Relaxed structures from a DFT study of an adlayer of atomic I on Al-terminated θ-CuAl2(001)

They can include metastable forms and reference structures, such as a clean host or a free molecule. Learned potentials proposed many of the starting structures, and made any amorphous part.

A slab (Al64Cu24I6), relaxed in rev-vdW-DF2 with the first 48 atoms held:
94
Lattice="12.0884 0 0 0 12.0884 0 0 0 22.5" pbc="T T F"
Al 3.979 0.957 6
Al 10.023 0.957 6
Al 0.957 2.065 6
Al 7.001 2.065 6
Al 5.088 3.979 6
Al 11.132 3.979 6
Al 2.065 5.088 6
Al 8.11 5.088 6
Al 3.979 7.001 6
Al 10.023 7.001 6
Al 0.957 8.11 6
Al 7.001 8.11 6
Al 5.088 10.023 6
Al 11.132 10.023 6
Al 2.065 11.132 6
Al 8.11 11.132 6
Cu 0 0 7.218
Cu 6.044 0 7.218
Cu 3.022 3.022 7.218
Cu 9.066 3.022 7.218
Cu 0 6.044 7.218
Cu 6.044 6.044 7.218
Cu 3.022 9.066 7.218
Cu 9.066 9.066 7.218
Al 2.065 0.957 8.435
Al 8.11 0.957 8.435
Al 5.088 2.065 8.435
Al 11.132 2.065 8.435
Al 0.957 3.979 8.435
Al 7.001 3.979 8.435
Al 3.979 5.088 8.435
Al 10.023 5.088 8.435
Al 2.065 7.001 8.435
Al 8.11 7.001 8.435
Al 5.088 8.11 8.435
Al 11.132 8.11 8.435
Al 0.957 10.023 8.435
Al 7.001 10.023 8.435
Al 3.979 11.132 8.435
Al 10.023 11.132 8.435
Cu 0 0 9.653
Cu 6.044 0 9.653
Cu 3.022 3.022 9.653
Cu 9.066 3.022 9.653
Cu 0 6.044 9.653
Cu 6.044 6.044 9.653
Cu 3.022 9.066 9.653
Cu 9.066 9.066 9.653
Al 6.955 2.105 10.711
Al 2.102 5.123 10.729
Al 6.946 8.158 10.71
Al 11.179 9.98 10.707
Al 9.972 0.896 10.821
Al 11.206 3.928 10.752
Al 5.076 3.977 10.806
Al 0.966 8.112 10.794
Al 5.061 10.027 10.804
Al 3.988 0.942 10.859
Al 1.007 2.067 10.87
Al 8.103 5.102 10.87
Al 3.987 6.998 10.908
Al 9.992 7.005 10.869
Al 2.079 11.119 10.875
Al 8.111 11.142 10.912
Cu 0.042 0.014 12.138
Cu 9.075 3.016 12.12
Cu 6.016 6.022 12.105
Cu 12.068 6.049 12.111
Cu 9.054 9.082 12.115
Cu 6.031 12.063 12.134
Cu 3.093 3.003 12.152
Cu 3.017 9.042 12.166
Al 11.203 2.14 12.96
Al 6.816 3.821 13.018
Al 10.013 5.097 12.967
Al 11.298 8.278 13.009
Al 6.822 9.875 13.05
Al 2.193 0.871 13.098
Al 2.068 6.977 13.077
Al 7.844 7.231 13.132
Al 10.278 10.922 13.148
Al 7.845 1.193 13.164
Al 4.008 11.065 13.187
Al 1.369 4.356 13.256
Al 4.047 5.076 13.277
Al 4.994 7.974 13.4
Al 4.98 1.892 13.467
Al 1.087 10.144 13.452
I 8.99 6.078 15.334
I 9.016 12.047 15.324
I 0.236 3.021 15.362
I 4.59 6.628 15.758
I 4.638 1.629 16.03
I 1.488 10.47 16.001

A slab (Al64Cu24I6), relaxed in rev-vdW-DF2 with the first 48 atoms held:
94
Lattice="12.0884 0 0 0 12.0884 0 0 0 22.5" pbc="T T F"
Al 3.979 0.957 6
Al 10.023 0.957 6
Al 0.957 2.065 6
Al 7.001 2.065 6
Al 5.088 3.979 6
Al 11.132 3.979 6
Al 2.065 5.088 6
Al 8.11 5.088 6
Al 3.979 7.001 6
Al 10.023 7.001 6
Al 0.957 8.11 6
Al 7.001 8.11 6
Al 5.088 10.023 6
Al 11.132 10.023 6
Al 2.065 11.132 6
Al 8.11 11.132 6
Cu 0 0 7.218
Cu 6.044 0 7.218
Cu 3.022 3.022 7.218
Cu 9.066 3.022 7.218
Cu 0 6.044 7.218
Cu 6.044 6.044 7.218
Cu 3.022 9.066 7.218
Cu 9.066 9.066 7.218
Al 2.065 0.957 8.435
Al 8.11 0.957 8.435
Al 5.088 2.065 8.435
Al 11.132 2.065 8.435
Al 0.957 3.979 8.435
Al 7.001 3.979 8.435
Al 3.979 5.088 8.435
Al 10.023 5.088 8.435
Al 2.065 7.001 8.435
Al 8.11 7.001 8.435
Al 5.088 8.11 8.435
Al 11.132 8.11 8.435
Al 0.957 10.023 8.435
Al 7.001 10.023 8.435
Al 3.979 11.132 8.435
Al 10.023 11.132 8.435
Cu 0 0 9.653
Cu 6.044 0 9.653
Cu 3.022 3.022 9.653
Cu 9.066 3.022 9.653
Cu 0 6.044 9.653
Cu 6.044 6.044 9.653
Cu 3.022 9.066 9.653
Cu 9.066 9.066 9.653
Al 3.93 0.899 10.708
Al 9.976 0.898 10.703
Al 2.11 5.136 10.7
Al 8.157 5.144 10.696
Al 3.978 7.028 10.798
Al 10.026 7.04 10.8
Al 7.002 8.116 10.846
Al 2.056 11.105 10.804
Al 8.095 11.102 10.815
Al 0.937 2.084 10.906
Al 6.988 2.095 10.884
Al 5.104 3.965 10.896
Al 11.157 3.966 10.904
Al 0.953 8.125 10.873
Al 5.113 10.02 10.878
Al 11.124 10.027 10.882
Cu 3.017 3.02 12.113
Cu 9.072 3.036 12.11
Cu 6.028 6.061 12.115
Cu 12.068 6.082 12.133
Cu 0.027 12.07 12.134
Cu 6.075 12.084 12.091
Cu 3.034 9.074 12.165
Cu 9.038 9.089 12.192
Al 2.241 0.781 13.041
Al 8.28 0.798 13.006
Al 3.813 5.269 13.009
Al 9.842 5.307 12.997
Al 4.955 1.905 13.07
Al 10.954 1.861 13.114
Al 1.176 4.241 13.146
Al 7.227 4.242 13.143
Al 5.145 8.159 13.062
Al 11.139 8.161 13.133
Al 0.955 9.999 13.153
Al 7.007 10.092 13.287
Al 1.923 7.141 13.446
Al 4.147 11.055 13.389
Al 7.895 7.184 13.467
Al 10.176 11.024 13.46
I 0.004 3.046 15.31
I 6.063 3.036 15.301
I 5.543 10.751 15.735
I 7.708 7.185 16.046
I 1.67 7.562 15.992
I 10.607 10.782 16.003

A slab (Al64Cu24I7), relaxed in rev-vdW-DF2 with the first 48 atoms held:
95
Lattice="12.0884 0 0 0 12.0884 0 0 0 22.5" pbc="T T F"
Al 3.979 0.957 6
Al 10.023 0.957 6
Al 0.957 2.065 6
Al 7.001 2.065 6
Al 5.088 3.979 6
Al 11.132 3.979 6
Al 2.065 5.088 6
Al 8.11 5.088 6
Al 3.979 7.001 6
Al 10.023 7.001 6
Al 0.957 8.11 6
Al 7.001 8.11 6
Al 5.088 10.023 6
Al 11.132 10.023 6
Al 2.065 11.132 6
Al 8.11 11.132 6
Cu 0 0 7.218
Cu 6.044 0 7.218
Cu 3.022 3.022 7.218
Cu 9.066 3.022 7.218
Cu 0 6.044 7.218
Cu 6.044 6.044 7.218
Cu 3.022 9.066 7.218
Cu 9.066 9.066 7.218
Al 2.065 0.957 8.435
Al 8.11 0.957 8.435
Al 5.088 2.065 8.435
Al 11.132 2.065 8.435
Al 0.957 3.979 8.435
Al 7.001 3.979 8.435
Al 3.979 5.088 8.435
Al 10.023 5.088 8.435
Al 2.065 7.001 8.435
Al 8.11 7.001 8.435
Al 5.088 8.11 8.435
Al 11.132 8.11 8.435
Al 0.957 10.023 8.435
Al 7.001 10.023 8.435
Al 3.979 11.132 8.435
Al 10.023 11.132 8.435
Cu 0 0 9.653
Cu 6.044 0 9.653
Cu 3.022 3.022 9.653
Cu 9.066 3.022 9.653
Cu 0 6.044 9.653
Cu 6.044 6.044 9.653
Cu 3.022 9.066 9.653
Cu 9.066 9.066 9.653
Al 0.915 2.125 10.721
Al 8.163 5.138 10.709
Al 3.932 6.965 10.711
Al 11.184 9.96 10.703
Al 3.909 0.914 10.77
Al 6.963 2.132 10.766
Al 2.056 5.101 10.779
Al 5.117 9.95 10.79
Al 8.177 11.168 10.786
Al 10.049 0.957 10.87
Al 5.107 4.011 10.866
Al 11.122 4.019 10.917
Al 10.042 7.01 10.905
Al 0.96 8.072 10.885
Al 6.994 8.078 10.862
Al 2.027 11.144 10.86
Cu 12.08 0.04 12.129
Cu 3.073 3.044 12.096
Cu 9.091 3.003 12.104
Cu 6.042 6.062 12.126
Cu 9.039 9.023 12.103
Cu 2.946 9.078 12.129
Cu 6.03 12.075 12.13
Cu 12.061 6.092 12.219
Al 5.156 2.114 12.941
Al 3.893 11.187 12.947
Al 8.132 0.926 12.953
Al 3.798 5.24 13.012
Al 6.956 9.969 12.957
Al 1.048 4.064 13.124
Al 0.79 9.916 13.055
Al 10.282 10.82 13.15
Al 1.702 1.392 13.248
Al 11.181 2.184 13.186
Al 7.379 4.331 13.211
Al 8.222 6.92 13.162
Al 4.723 7.831 13.185
Al 10.085 4.979 13.368
Al 10.991 8.055 13.421
Al 1.919 7.13 13.472
I 2.84 0.059 15.341
I 6.089 3.174 15.331
I 5.88 9.028 15.33
I 9.084 11.957 15.325
I 10.626 3.752 15.735
I 9.799 7.74 15.797
I 1.8 7.661 16.018

A slab (Al64Cu24I7), relaxed in rev-vdW-DF2 with the first 48 atoms held:
95
Lattice="12.0884 0 0 0 12.0884 0 0 0 22.5" pbc="T T F"
Al 3.979 0.957 6
Al 10.023 0.957 6
Al 0.957 2.065 6
Al 7.001 2.065 6
Al 5.088 3.979 6
Al 11.132 3.979 6
Al 2.065 5.088 6
Al 8.11 5.088 6
Al 3.979 7.001 6
Al 10.023 7.001 6
Al 0.957 8.11 6
Al 7.001 8.11 6
Al 5.088 10.023 6
Al 11.132 10.023 6
Al 2.065 11.132 6
Al 8.11 11.132 6
Cu 0 0 7.218
Cu 6.044 0 7.218
Cu 3.022 3.022 7.218
Cu 9.066 3.022 7.218
Cu 0 6.044 7.218
Cu 6.044 6.044 7.218
Cu 3.022 9.066 7.218
Cu 9.066 9.066 7.218
Al 2.065 0.957 8.435
Al 8.11 0.957 8.435
Al 5.088 2.065 8.435
Al 11.132 2.065 8.435
Al 0.957 3.979 8.435
Al 7.001 3.979 8.435
Al 3.979 5.088 8.435
Al 10.023 5.088 8.435
Al 2.065 7.001 8.435
Al 8.11 7.001 8.435
Al 5.088 8.11 8.435
Al 11.132 8.11 8.435
Al 0.957 10.023 8.435
Al 7.001 10.023 8.435
Al 3.979 11.132 8.435
Al 10.023 11.132 8.435
Cu 0 0 9.653
Cu 6.044 0 9.653
Cu 3.022 3.022 9.653
Cu 9.066 3.022 9.653
Cu 0 6.044 9.653
Cu 6.044 6.044 9.653
Cu 3.022 9.066 9.653
Cu 9.066 9.066 9.653
Al 6.94 2.121 10.707
Al 2.107 5.118 10.715
Al 6.961 8.143 10.71
Al 2.125 11.184 10.7
Al 9.949 0.911 10.771
Al 11.206 3.928 10.767
Al 9.95 6.948 10.762
Al 3.99 6.983 10.812
Al 11.202 9.979 10.77
Al 4.018 0.964 10.885
Al 1.003 2.072 10.889
Al 5.051 3.99 10.87
Al 8.068 5.09 10.882
Al 0.981 8.107 10.863
Al 5.056 10.003 10.883
Al 8.073 11.136 10.866
Cu 12.087 0.012 12.117
Cu 9.058 3.033 12.118
Cu 0.009 6.039 12.115
Cu 5.984 6.001 12.142
Cu 3.048 9.017 12.092
Cu 9.076 9.06 12.109
Cu 3.102 2.967 12.193
Cu 5.973 12.024 12.168
Al 9.988 5.147 12.942
Al 11.164 8.146 12.943
Al 9.991 11.177 12.947
Al 11.16 2.123 12.953
Al 2.228 6.865 13.018
Al 6.899 9.899 13.023
Al 2.216 0.79 13.058
Al 6.837 3.833 13.055
Al 7.764 1.244 13.178
Al 1.337 4.289 13.215
Al 7.706 7.34 13.227
Al 1.301 10.313 13.176
Al 4.969 7.988 13.332
Al 5.01 1.887 13.466
Al 4.109 4.955 13.475
Al 4.054 10.929 13.452
I 0.166 3.039 15.344
I 8.911 6.069 15.327
I 0.142 9.066 15.326
I 8.895 12.083 15.339
I 4.414 9.32 15.732
I 4.48 1.198 15.943
I 4.685 5.143 16.007

A slab (Al64Cu24I7), relaxed in rev-vdW-DF2 with the first 48 atoms held:
95
Lattice="12.0884 0 0 0 12.0884 0 0 0 22.5" pbc="T T F"
Al 3.979 0.957 6
Al 10.023 0.957 6
Al 0.957 2.065 6
Al 7.001 2.065 6
Al 5.088 3.979 6
Al 11.132 3.979 6
Al 2.065 5.088 6
Al 8.11 5.088 6
Al 3.979 7.001 6
Al 10.023 7.001 6
Al 0.957 8.11 6
Al 7.001 8.11 6
Al 5.088 10.023 6
Al 11.132 10.023 6
Al 2.065 11.132 6
Al 8.11 11.132 6
Cu 0 0 7.218
Cu 6.044 0 7.218
Cu 3.022 3.022 7.218
Cu 9.066 3.022 7.218
Cu 0 6.044 7.218
Cu 6.044 6.044 7.218
Cu 3.022 9.066 7.218
Cu 9.066 9.066 7.218
Al 2.065 0.957 8.435
Al 8.11 0.957 8.435
Al 5.088 2.065 8.435
Al 11.132 2.065 8.435
Al 0.957 3.979 8.435
Al 7.001 3.979 8.435
Al 3.979 5.088 8.435
Al 10.023 5.088 8.435
Al 2.065 7.001 8.435
Al 8.11 7.001 8.435
Al 5.088 8.11 8.435
Al 11.132 8.11 8.435
Al 0.957 10.023 8.435
Al 7.001 10.023 8.435
Al 3.979 11.132 8.435
Al 10.023 11.132 8.435
Cu 0 0 9.653
Cu 6.044 0 9.653
Cu 3.022 3.022 9.653
Cu 9.066 3.022 9.653
Cu 0 6.044 9.653
Cu 6.044 6.044 9.653
Cu 3.022 9.066 9.653
Cu 9.066 9.066 9.653
Al 6.955 2.104 10.703
Al 2.115 5.14 10.714
Al 6.953 8.147 10.71
Al 11.182 9.975 10.707
Al 3.98 0.93 10.838
Al 9.963 0.895 10.804
Al 11.204 3.935 10.77
Al 5.063 3.965 10.802
Al 5.065 10.013 10.784
Al 1 2.059 10.88
Al 8.087 5.11 10.884
Al 3.976 7.022 10.893
Al 9.993 7.006 10.864
Al 0.97 8.095 10.905
Al 2.071 11.12 10.893
Al 8.124 11.125 10.911
Cu 0.011 0.032 12.099
Cu 9.061 3.028 12.113
Cu 5.971 6.019 12.126
Cu 12.068 6.071 12.103
Cu 9.06 9.052 12.131
Cu 6.057 12.068 12.114
Cu 3.064 2.957 12.156
Cu 2.991 9.012 12.208
Al 11.152 2.108 12.97
Al 6.773 3.803 13.014
Al 9.999 5.119 12.969
Al 6.809 9.867 13.018
Al 3.877 5.141 13.103
Al 4.035 11.071 13.119
Al 2.143 0.842 13.183
Al 7.858 1.196 13.161
Al 1.272 4.295 13.181
Al 7.767 7.256 13.172
Al 11.244 8.199 13.167
Al 10.353 10.828 13.194
Al 1.005 10.147 13.35
Al 1.956 7.033 13.399
Al 4.939 1.829 13.473
Al 4.943 7.969 13.464
I 0.084 3.135 15.337
I 8.819 5.964 15.318
I 9.035 12.019 15.302
I 0.64 7.373 15.734
I 1.505 11.316 15.723
I 4.747 7.385 15.993
I 4.771 1.799 16.061

A slab (Al64Cu24I7), relaxed in rev-vdW-DF2 with the first 48 atoms held:
95
Lattice="12.0884 0 0 0 12.0884 0 0 0 22.5" pbc="T T F"
Al 3.979 0.957 6
Al 10.023 0.957 6
Al 0.957 2.065 6
Al 7.001 2.065 6
Al 5.088 3.979 6
Al 11.132 3.979 6
Al 2.065 5.088 6
Al 8.11 5.088 6
Al 3.979 7.001 6
Al 10.023 7.001 6
Al 0.957 8.11 6
Al 7.001 8.11 6
Al 5.088 10.023 6
Al 11.132 10.023 6
Al 2.065 11.132 6
Al 8.11 11.132 6
Cu 0 0 7.218
Cu 6.044 0 7.218
Cu 3.022 3.022 7.218
Cu 9.066 3.022 7.218
Cu 0 6.044 7.218
Cu 6.044 6.044 7.218
Cu 3.022 9.066 7.218
Cu 9.066 9.066 7.218
Al 2.065 0.957 8.435
Al 8.11 0.957 8.435
Al 5.088 2.065 8.435
Al 11.132 2.065 8.435
Al 0.957 3.979 8.435
Al 7.001 3.979 8.435
Al 3.979 5.088 8.435
Al 10.023 5.088 8.435
Al 2.065 7.001 8.435
Al 8.11 7.001 8.435
Al 5.088 8.11 8.435
Al 11.132 8.11 8.435
Al 0.957 10.023 8.435
Al 7.001 10.023 8.435
Al 3.979 11.132 8.435
Al 10.023 11.132 8.435
Cu 0 0 9.653
Cu 6.044 0 9.653
Cu 3.022 3.022 9.653
Cu 9.066 3.022 9.653
Cu 0 6.044 9.653
Cu 6.044 6.044 9.653
Cu 3.022 9.066 9.653
Cu 9.066 9.066 9.653
Al 6.939 2.108 10.717
Al 2.107 5.143 10.71
Al 6.942 8.158 10.703
Al 11.195 9.973 10.704
Al 3.956 0.913 10.773
Al 9.978 0.891 10.812
Al 11.207 3.941 10.765
Al 5.052 3.984 10.838
Al 1.006 2.075 10.875
Al 8.108 5.118 10.862
Al 3.979 7.016 10.906
Al 9.997 7.022 10.871
Al 0.998 8.101 10.893
Al 5.044 10.022 10.907
Al 2.067 11.11 10.892
Al 8.124 11.112 10.9
Cu 0.059 0.049 12.102
Cu 3.04 3.037 12.139
Cu 9.073 3.03 12.116
Cu 6.003 5.989 12.09
Cu 12.064 6.095 12.094
Cu 9.068 9.075 12.142
Cu 6.061 12.019 12.095
Cu 3.024 9.062 12.267
Al 11.193 2.134 12.956
Al 10.009 5.125 12.961
Al 2.251 0.862 13.113
Al 7.97 1.076 13.065
Al 6.86 3.827 13.05
Al 11.286 8.254 13.121
Al 6.859 9.894 13.145
Al 5.027 1.917 13.168
Al 1.318 4.398 13.22
Al 3.935 5.174 13.215
Al 7.741 7.297 13.177
Al 10.392 10.855 13.186
Al 1.934 7.08 13.394
Al 5.01 7.925 13.393
Al 1.062 10.221 13.434
Al 4.114 11.095 13.398
I 9.166 0.027 15.298
I 0.101 3.175 15.32
I 8.889 6.033 15.303
I 4.721 6.47 15.736
I 0.753 7.355 15.78
I 5.277 10.682 15.779
I 1.261 11.3 15.851

A slab (Al64Cu24I8), relaxed in rev-vdW-DF2 with the first 48 atoms held:
96
Lattice="12.0884 0 0 0 12.0884 0 0 0 22.5" pbc="T T F"
Al 3.979 0.957 6
Al 10.023 0.957 6
Al 0.957 2.065 6
Al 7.001 2.065 6
Al 5.088 3.979 6
Al 11.132 3.979 6
Al 2.065 5.088 6
Al 8.11 5.088 6
Al 3.979 7.001 6
Al 10.023 7.001 6
Al 0.957 8.11 6
Al 7.001 8.11 6
Al 5.088 10.023 6
Al 11.132 10.023 6
Al 2.065 11.132 6
Al 8.11 11.132 6
Cu 0 0 7.218
Cu 6.044 0 7.218
Cu 3.022 3.022 7.218
Cu 9.066 3.022 7.218
Cu 0 6.044 7.218
Cu 6.044 6.044 7.218
Cu 3.022 9.066 7.218
Cu 9.066 9.066 7.218
Al 2.065 0.957 8.435
Al 8.11 0.957 8.435
Al 5.088 2.065 8.435
Al 11.132 2.065 8.435
Al 0.957 3.979 8.435
Al 7.001 3.979 8.435
Al 3.979 5.088 8.435
Al 10.023 5.088 8.435
Al 2.065 7.001 8.435
Al 8.11 7.001 8.435
Al 5.088 8.11 8.435
Al 11.132 8.11 8.435
Al 0.957 10.023 8.435
Al 7.001 10.023 8.435
Al 3.979 11.132 8.435
Al 10.023 11.132 8.435
Cu 0 0 9.653
Cu 6.044 0 9.653
Cu 3.022 3.022 9.653
Cu 9.066 3.022 9.653
Cu 0 6.044 9.653
Cu 6.044 6.044 9.653
Cu 3.022 9.066 9.653
Cu 9.066 9.066 9.653
Al 0.909 2.121 10.71
Al 8.167 5.136 10.709
Al 3.921 6.952 10.71
Al 11.182 9.964 10.709
Al 3.905 0.92 10.778
Al 6.963 2.139 10.778
Al 5.124 9.95 10.779
Al 8.183 11.168 10.779
Al 10.063 0.949 10.87
Al 5.095 4.02 10.87
Al 11.131 4.01 10.9
Al 2.033 5.085 10.9
Al 10.055 7.003 10.9
Al 0.96 8.077 10.9
Al 6.992 8.07 10.869
Al 2.025 11.14 10.869
Cu 0 0.003 12.136
Cu 6.044 0 12.121
Cu 9.114 2.991 12.094
Cu 3.054 3.071 12.095
Cu 6.043 6.045 12.136
Cu 9.033 9.017 12.094
Cu 2.972 9.1 12.095
Cu 0 6.045 12.261
Al 8.161 0.91 12.946
Al 5.135 2.118 12.947
Al 6.952 9.969 12.947
Al 3.924 11.182 12.946
Al 11.236 2.198 13.146
Al 3.849 5.194 13.145
Al 8.238 6.894 13.145
Al 0.851 9.898 13.146
Al 1.735 1.359 13.204
Al 7.394 4.305 13.199
Al 4.688 7.782 13.201
Al 10.348 10.738 13.197
Al 1.106 4.067 13.402
Al 10.108 4.938 13.397
Al 1.978 7.151 13.4
Al 10.982 8.025 13.395
I 2.977 0.175 15.311
I 6.212 3.067 15.31
I 5.869 9.021 15.31
I 9.108 11.918 15.309
I 10.41 3.737 15.779
I 2.305 4.376 15.783
I 9.773 7.72 15.774
I 1.668 8.361 15.777

A slab (Al64Cu24I8), relaxed in rev-vdW-DF2 with the first 48 atoms held:
96
Lattice="12.0884 0 0 0 12.0884 0 0 0 22.5" pbc="T T F"
Al 3.979 0.957 6
Al 10.023 0.957 6
Al 0.957 2.065 6
Al 7.001 2.065 6
Al 5.088 3.979 6
Al 11.132 3.979 6
Al 2.065 5.088 6
Al 8.11 5.088 6
Al 3.979 7.001 6
Al 10.023 7.001 6
Al 0.957 8.11 6
Al 7.001 8.11 6
Al 5.088 10.023 6
Al 11.132 10.023 6
Al 2.065 11.132 6
Al 8.11 11.132 6
Cu 0 0 7.218
Cu 6.044 0 7.218
Cu 3.022 3.022 7.218
Cu 9.066 3.022 7.218
Cu 0 6.044 7.218
Cu 6.044 6.044 7.218
Cu 3.022 9.066 7.218
Cu 9.066 9.066 7.218
Al 2.065 0.957 8.435
Al 8.11 0.957 8.435
Al 5.088 2.065 8.435
Al 11.132 2.065 8.435
Al 0.957 3.979 8.435
Al 7.001 3.979 8.435
Al 3.979 5.088 8.435
Al 10.023 5.088 8.435
Al 2.065 7.001 8.435
Al 8.11 7.001 8.435
Al 5.088 8.11 8.435
Al 11.132 8.11 8.435
Al 0.957 10.023 8.435
Al 7.001 10.023 8.435
Al 3.979 11.132 8.435
Al 10.023 11.132 8.435
Cu 0 0 9.653
Cu 6.044 0 9.653
Cu 3.022 3.022 9.653
Cu 9.066 3.022 9.653
Cu 0 6.044 9.653
Cu 6.044 6.044 9.653
Cu 3.022 9.066 9.653
Cu 9.066 9.066 9.653
Al 6.961 2.097 10.704
Al 2.1 5.127 10.716
Al 6.935 8.169 10.693
Al 11.193 9.972 10.702
Al 3.981 0.943 10.844
Al 9.961 0.888 10.811
Al 11.206 3.939 10.762
Al 5.061 3.965 10.817
Al 1.004 2.07 10.871
Al 8.105 5.115 10.859
Al 3.965 6.996 10.902
Al 9.995 7.023 10.872
Al 0.993 8.095 10.895
Al 5.035 10.039 10.921
Al 2.082 11.13 10.88
Al 8.1 11.129 10.925
Cu 0.036 0.043 12.096
Cu 3.063 3.007 12.139
Cu 9.072 3.024 12.106
Cu 5.988 5.984 12.076
Cu 12.069 6.08 12.096
Cu 9.05 9.08 12.145
Cu 6.025 12.06 12.143
Cu 3.012 9.041 12.251
Al 11.176 2.126 12.96
Al 6.825 3.826 13.005
Al 10.003 5.126 12.955
Al 2.196 0.852 13.141
Al 11.275 8.251 13.123
Al 7.801 1.237 13.194
Al 1.351 4.386 13.228
Al 7.714 7.299 13.172
Al 6.843 9.899 13.153
Al 10.351 10.876 13.178
Al 3.977 5.107 13.275
Al 1.951 7.053 13.387
Al 4.988 7.91 13.391
Al 1.041 10.205 13.413
Al 4.057 11.065 13.38
Al 4.934 1.904 13.456
I 9.129 0.077 15.295
I 0.11 3.163 15.305
I 8.864 6.016 15.289
I 4.715 6.449 15.716
I 5.32 10.439 15.709
I 0.749 7.353 15.767
I 1.28 11.296 15.827
I 4.437 2.247 15.993

A slab (Al64Cu24I8), relaxed in rev-vdW-DF2 with the first 48 atoms held:
96
Lattice="12.0884 0 0 0 12.0884 0 0 0 22.5" pbc="T T F"
Al 3.979 0.957 6
Al 10.023 0.957 6
Al 0.957 2.065 6
Al 7.001 2.065 6
Al 5.088 3.979 6
Al 11.132 3.979 6
Al 2.065 5.088 6
Al 8.11 5.088 6
Al 3.979 7.001 6
Al 10.023 7.001 6
Al 0.957 8.11 6
Al 7.001 8.11 6
Al 5.088 10.023 6
Al 11.132 10.023 6
Al 2.065 11.132 6
Al 8.11 11.132 6
Cu 0 0 7.218
Cu 6.044 0 7.218
Cu 3.022 3.022 7.218
Cu 9.066 3.022 7.218
Cu 0 6.044 7.218
Cu 6.044 6.044 7.218
Cu 3.022 9.066 7.218
Cu 9.066 9.066 7.218
Al 2.065 0.957 8.435
Al 8.11 0.957 8.435
Al 5.088 2.065 8.435
Al 11.132 2.065 8.435
Al 0.957 3.979 8.435
Al 7.001 3.979 8.435
Al 3.979 5.088 8.435
Al 10.023 5.088 8.435
Al 2.065 7.001 8.435
Al 8.11 7.001 8.435
Al 5.088 8.11 8.435
Al 11.132 8.11 8.435
Al 0.957 10.023 8.435
Al 7.001 10.023 8.435
Al 3.979 11.132 8.435
Al 10.023 11.132 8.435
Cu 0 0 9.653
Cu 6.044 0 9.653
Cu 3.022 3.022 9.653
Cu 9.066 3.022 9.653
Cu 0 6.044 9.653
Cu 6.044 6.044 9.653
Cu 3.022 9.066 9.653
Cu 9.066 9.066 9.653
Al 6.937 2.121 10.703
Al 2.099 5.116 10.739
Al 3.947 6.975 10.739
Al 11.194 9.97 10.704
Al 9.982 0.92 10.83
Al 11.216 3.934 10.75
Al 6.913 8.158 10.751
Al 8.146 11.168 10.832
Al 3.982 0.944 10.866
Al 1.012 2.076 10.871
Al 5.051 3.996 10.877
Al 8.111 5.087 10.87
Al 10.027 7.005 10.874
Al 0.996 8.095 10.873
Al 5.024 10.018 10.882
Al 2.058 11.14 10.862
Cu 12.086 0.036 12.098
Cu 9.089 3.028 12.117
Cu 5.994 5.999 12.118
Cu 0.058 6.093 12.119
Cu 9.046 9.064 12.117
Cu 6.039 12.053 12.099
Cu 3.091 3.017 12.186
Cu 2.949 9.081 12.197
Al 11.198 2.14 12.97
Al 10.139 5.05 13.002
Al 8.006 7.035 12.996
Al 6.932 9.948 12.969
Al 2.091 0.915 13.144
Al 6.85 3.825 13.071
Al 11.298 8.279 13.058
Al 7.821 1.223 13.165
Al 1.334 4.346 13.239
Al 4.711 7.745 13.236
Al 10.296 10.883 13.163
Al 3.954 11.183 13.19
Al 5.029 1.883 13.422
Al 4.036 5.041 13.451
Al 2.01 7.053 13.458
Al 1.026 10.236 13.452
I 9.054 0.008 15.292
I 9.076 6.048 15.313
I 0.198 3.072 15.354
I 5.879 8.979 15.357
I 4.799 0.853 15.846
I 4.877 4.838 15.923
I 1.207 7.187 15.941
I 1.162 11.154 15.908

A slab (Al64Cu24I8), relaxed in rev-vdW-DF2 with the first 48 atoms held:
96
Lattice="12.0884 0 0 0 12.0884 0 0 0 22.5" pbc="T T F"
Al 3.979 0.957 6
Al 10.023 0.957 6
Al 0.957 2.065 6
Al 7.001 2.065 6
Al 5.088 3.979 6
Al 11.132 3.979 6
Al 2.065 5.088 6
Al 8.11 5.088 6
Al 3.979 7.001 6
Al 10.023 7.001 6
Al 0.957 8.11 6
Al 7.001 8.11 6
Al 5.088 10.023 6
Al 11.132 10.023 6
Al 2.065 11.132 6
Al 8.11 11.132 6
Cu 0 0 7.218
Cu 6.044 0 7.218
Cu 3.022 3.022 7.218
Cu 9.066 3.022 7.218
Cu 0 6.044 7.218
Cu 6.044 6.044 7.218
Cu 3.022 9.066 7.218
Cu 9.066 9.066 7.218
Al 2.065 0.957 8.435
Al 8.11 0.957 8.435
Al 5.088 2.065 8.435
Al 11.132 2.065 8.435
Al 0.957 3.979 8.435
Al 7.001 3.979 8.435
Al 3.979 5.088 8.435
Al 10.023 5.088 8.435
Al 2.065 7.001 8.435
Al 8.11 7.001 8.435
Al 5.088 8.11 8.435
Al 11.132 8.11 8.435
Al 0.957 10.023 8.435
Al 7.001 10.023 8.435
Al 3.979 11.132 8.435
Al 10.023 11.132 8.435
Cu 0 0 9.653
Cu 6.044 0 9.653
Cu 3.022 3.022 9.653
Cu 9.066 3.022 9.653
Cu 0 6.044 9.653
Cu 6.044 6.044 9.653
Cu 3.022 9.066 9.653
Cu 9.066 9.066 9.653
Al 6.937 2.121 10.702
Al 11.219 3.93 10.749
Al 2.097 5.114 10.738
Al 3.946 6.973 10.739
Al 6.915 8.157 10.749
Al 11.195 9.968 10.702
Al 9.985 0.92 10.83
Al 8.149 11.168 10.83
Al 3.985 0.948 10.864
Al 1.018 2.072 10.879
Al 5.048 3.995 10.874
Al 8.107 5.085 10.873
Al 10.024 7.002 10.87
Al 0.994 8.093 10.875
Al 5.03 10.014 10.873
Al 2.062 11.143 10.866
Cu 0.003 0.036 12.098
Cu 9.087 3.026 12.116
Cu 5.988 5.997 12.119
Cu 0.053 6.09 12.118
Cu 9.045 9.061 12.116
Cu 6.043 12.053 12.098
Cu 3.094 3.01 12.194
Cu 2.951 9.072 12.188
Al 11.198 2.139 12.971
Al 10.13 5.052 12.997
Al 7.998 7.037 12.997
Al 6.934 9.95 12.969
Al 6.837 3.813 13.062
Al 11.288 8.268 13.066
Al 2.092 0.908 13.175
Al 7.831 1.211 13.162
Al 1.335 4.345 13.238
Al 4.711 7.745 13.239
Al 10.306 10.872 13.161
Al 3.953 11.174 13.156
Al 5.02 1.86 13.446
Al 1.018 10.213 13.431
Al 4.035 5.038 13.458
Al 2.008 7.049 13.455
I 9.061 6.044 15.312
I 9.072 12.086 15.289
I 0.175 3.099 15.357
I 5.856 9.012 15.355
I 4.861 0.919 15.896
I 4.849 4.893 15.938
I 1.178 7.23 15.931
I 1.227 11.211 15.863
